Relaxed structures: Sr2SnS3Se

One point defect at a time was put into Sr2SnS3Se: S vacancy (3-fold site); H interstitial. The perfect cell has 28 atoms. Its lattice was held, and the atoms relaxed.

Sr2SnS3Se (Ama2), relaxed in PBEsol:
{"group": "Ama2", "cell": {"a": 9.97, "b": 10.362, "c": 7.352}, "sites": [["S", "4b", 0.25, 0.062, 0.7828], ["S", "8c", 0.0542, 0.2321, 0.3631], ["Se", "4b", 0.25, 0.4458, 0.7226], ["Sn", "4b", 0.25, 0.2288, 0.5554], ["Sr", "4a", 0, 0, 0.0013], ["Sr", "4b", 0.25, 0.3018, 0.0719]]}

Sr2SnS3Se (Ama2), relaxed in r2SCAN:
{"group": "Ama2", "cell": {"a": 10.039, "b": 10.602, "c": 7.468}, "sites": [["S", "4b", 0.25, 0.0644, 0.7762], ["S", "8c", 0.0568, 0.2346, 0.3673], ["Se", "4b", 0.25, 0.4424, 0.7211], ["Sn", "4b", 0.25, 0.2305, 0.5573], ["Sr", "4a", 0, 0, 0.9987], ["Sr", "4b", 0.25, 0.3049, 0.0723]]}

A neutral S vacancy (3-fold site) in Sr2SnS3Se (Ama2), 28-atom cell, relaxed in HSE06:
27
Lattice="0 0 -7.4623 -10.0492 0 0 0 10.6432 0" pbc="T T T"
Sr -9.976 10.611 -6.992
S -5.604 2.706 -6.697
S -4.425 7.902 -6.677
S -9.469 2.84 -6.364
S -0.653 7.788 -6.205
S -2.648 0.714 -5.871
S -7.364 9.854 -5.786
Se -2.784 4.716 -5.426
Se -7.361 5.937 -5.245
Sr -7.277 1.951 -4.379
Sr -2.945 8.696 -4.296
Sn -2.641 2.476 -4.241
Sr -0.021 5.194 -4.125
Sn -7.761 8.237 -3.896
Sr -5.055 5.376 -3.393
S -0.688 2.545 -2.89
S -4.517 2.425 -2.727
S -5.51 8.235 -2.693
S -2.3 6.009 -2.073
S -7.679 4.745 -1.984
Se -7.818 0.641 -1.697
Se -2.052 9.953 -1.685
Sr -2.429 3.227 -0.576
Sr -4.997 0.002 -0.457
Sn -7.635 2.888 -0.475
Sn -2.378 7.76 -0.438
Sr -7.196 7.406 -0.304

A neutral S vacancy (3-fold site) in Sr2SnS3Se (Ama2), 28-atom cell, relaxed in PBEsol:
27
Lattice="0 0 -7.3518 -9.9703 0 0 0 10.362 0" pbc="T T T"
Sr -9.896 10.333 -6.852
S -5.557 2.678 -6.559
S -4.419 7.638 -6.541
S -9.468 2.814 -6.266
S -0.58 7.54 -6.109
S -2.646 0.643 -5.818
S -7.285 9.649 -5.694
Se -2.793 4.639 -5.373
Se -7.27 5.734 -5.201
Sr -7.282 2.02 -4.258
Sn -2.624 2.395 -4.168
Sr -2.883 8.393 -4.204
Sr -0.026 5.082 -4.115
Sn -7.693 8.031 -3.821
Sr -5.003 5.231 -3.325
S -0.622 2.432 -2.861
S -4.494 2.346 -2.625
S -5.436 8.039 -2.612
S -7.643 4.601 -2.058
S -2.261 5.847 -2.117
Se -7.775 0.528 -1.681
Se -2.014 9.771 -1.669
Sr -2.362 3.096 -0.567
Sn -7.591 2.802 -0.462
Sr -4.957 0.003 -0.439
Sn -2.364 7.561 -0.426
Sr -7.209 7.264 -0.321

A neutral S vacancy (3-fold site) in Sr2SnS3Se (Ama2), 28-atom cell, relaxed in r2SCAN:
27
Lattice="0 0 -7.4684 -10.0386 0 0 0 10.6017 0" pbc="T T T"
Sr -9.966 10.57 -6.979
S -5.616 2.705 -6.681
S -4.42 7.851 -6.686
S -9.508 2.86 -6.393
S -0.613 7.731 -6.23
S -2.656 0.689 -5.871
S -7.353 9.838 -5.758
Se -2.804 4.703 -5.441
Se -7.325 5.898 -5.265
Sr -7.324 2.004 -4.343
Sr -2.935 8.632 -4.291
Sn -2.636 2.462 -4.243
Sr -0.022 5.2 -4.166
Sn -7.759 8.196 -3.892
Sr -5.044 5.348 -3.374
S -0.652 2.528 -2.922
S -4.503 2.404 -2.705
S -5.505 8.212 -2.683
S -2.277 5.988 -2.097
S -7.683 4.711 -2.01
Se -7.815 0.608 -1.689
Se -2.028 9.931 -1.697
Sr -2.376 3.204 -0.575
Sr -4.986 0.006 -0.454
Sn -7.639 2.87 -0.471
Sn -2.367 7.733 -0.445
Sr -7.235 7.4 -0.308

A neutral H interstitial in Sr2SnS3Se (Ama2), 28-atom cell, spin-polarized, relaxed in HSE06:
29
Lattice="0 0 -7.4623 -10.0492 0 0 0 10.6432 0" pbc="T T T"
Sr -5.024 0.023 -7.059
S -0.694 7.826 -6.681
S -9.579 2.647 -6.626
S -4.558 7.772 -6.441
S -5.874 2.746 -6.035
S -2.352 0.586 -5.948
S -7.736 9.842 -5.889
Se -7.877 5.874 -5.407
Se -2.515 4.62 -5.194
Sr -2.444 8.485 -4.369
Sr -8.112 1.754 -4.303
Sn -7.73 8.111 -4.226
Sn -2.573 2.252 -4.081
Sr -5.246 5.271 -3.926
Sr -0.097 5.266 -3.435
S -5.778 8.044 -2.877
S -0.526 2.383 -2.685
S -9.614 8.2 -2.734
H -5.04 1.757 -2.341
S -4.424 2.943 -2.167
S -2.692 5.964 -2.072
S -7.583 4.686 -1.907
Se -2.854 9.99 -1.775
Se -7.266 0.657 -1.619
Sr -7.539 7.404 -0.538
Sn -2.699 7.77 -0.512
Sr -0.079 10.542 -0.431
Sn -7.511 2.873 -0.346
Sr -2.159 3.297 -0.336

A neutral H interstitial in Sr2SnS3Se (Ama2), 28-atom cell, spin-polarized, relaxed in PBEsol:
29
Lattice="0 0 -7.3518 -9.9703 0 0 0 10.362 0" pbc="T T T"
Sr -5.001 0 -6.921
S -0.664 7.56 -6.558
S -9.503 2.633 -6.489
S -4.573 7.509 -6.291
S -5.718 2.738 -5.992
S -2.336 0.509 -5.881
S -7.703 9.671 -5.809
Se -7.862 5.688 -5.344
Se -2.446 4.514 -5.126
Sr -2.425 8.214 -4.273
Sr -7.942 1.897 -4.187
Sn -7.689 7.935 -4.147
Sn -2.514 2.14 -3.97
Sr -5.179 5.18 -3.974
Sr -0.109 5.134 -3.34
S -5.701 7.895 -2.823
S -0.459 2.303 -2.556
S -9.577 8.003 -2.633
H -5.088 1.632 -2.334
S -4.453 2.843 -2.216
S -2.723 5.78 -2.094
S -7.487 4.553 -1.997
Se -2.857 9.802 -1.751
Se -7.179 0.54 -1.623
Sr -7.47 7.233 -0.535
Sn -2.694 7.555 -0.483
Sn -7.44 2.786 -0.362
Sr -0.061 10.267 -0.422
Sr -2.238 3.115 -0.32

A neutral H interstitial in Sr2SnS3Se (Ama2), 28-atom cell, spin-polarized, relaxed in r2SCAN:
29
Lattice="0 0 -7.4684 -10.0386 0 0 0 10.6017 0" pbc="T T T"
Sr -5.021 0.017 -7.056
S -0.692 7.777 -6.683
S -9.558 2.658 -6.624
S -4.58 7.714 -6.438
S -5.822 2.76 -6.055
S -2.341 0.562 -5.946
S -7.74 9.833 -5.882
Se -7.887 5.852 -5.415
Se -2.487 4.622 -5.21
Sr -2.451 8.434 -4.358
Sr -8.071 1.803 -4.286
Sn -7.727 8.092 -4.224
Sn -2.565 2.246 -4.086
Sr -5.231 5.26 -3.97
Sr -0.1 5.251 -3.42
S -5.76 8.03 -2.884
S -0.522 2.364 -2.672
S -9.617 8.182 -2.725
H -5.035 1.714 -2.371
S -4.445 2.913 -2.191
S -2.709 5.923 -2.067
S -7.564 4.665 -1.932
Se -2.865 9.958 -1.771
Se -7.254 0.627 -1.623
Sr -7.526 7.386 -0.536
Sn -2.707 7.731 -0.502
Sn -7.488 2.859 -0.351
Sr -0.076 10.504 -0.434
Sr -2.191 3.261 -0.332
